Relaxed surfaces of IrSiTe3 (R-3)

Miller indices refer to the conventional cell with roughly a = 6.6 Å, c = 20.0 Å. A slab's termination, or an adsorbate's site, needn't be the most stable one. Unless it was free, the lattice is the bulk crystal's, which may come from another functional.

A (0001) slab (4 Ir, 4 Si and 12 Te atoms), relaxed in r2SCAN+rVV10:
20
Lattice="6.7842 0 0 -3.3921 5.8753 0 0 0 24.2033" pbc="T T F"
Te 2.51 0.009 7.138
Te 5.521 2.169 7.138
Te 2.145 3.697 7.138
Si 0 0 7.629
Ir 0 3.917 8.729
Ir 3.392 1.958 8.756
Si 0 0 9.895
Te 1.247 2.188 10.343
Te -2.121 3.701 10.343
Te 0.874 5.862 10.343
Te 2.121 0.216 13.86
Te 5.537 1.729 13.86
Te 2.518 3.931 13.86
Si 0 3.917 14.309
Ir 3.392 1.958 15.448
Ir 0 0 15.474
Si 0 3.917 16.575
Te 4.639 0.22 17.066
Te 1.263 1.748 17.066
Te 4.274 3.908 17.066
